Relaxed crystal structures

V2Mn4Al3 (P-3m1), relaxed in r2SCAN:
{"group": "P-3m1", "cell": {"a": 4.28, "c": 7.915}, "sites": [["V", "2d", "1/3", "2/3", 0.2193], ["Mn", "2c", 0, 0, 0.3337], ["Mn", "2d", "1/3", "2/3", 0.8914], ["Al", "1a", 0, 0, 0], ["Al", "2d", "1/3", "2/3", 0.5671]]}

HfMn2Al5 (I4/mmm), relaxed in r2SCAN:
{"group": "I4/mmm", "cell": {"a": 3.957, "c": 15.503}, "sites": [["Hf", "2a", 0, 0, 0], ["Mn", "4e", 0, 0, 0.2431], ["Al", "2b", 0, 0, 0.5], ["Al", "8g", 0, 0.5, 0.1375]]}
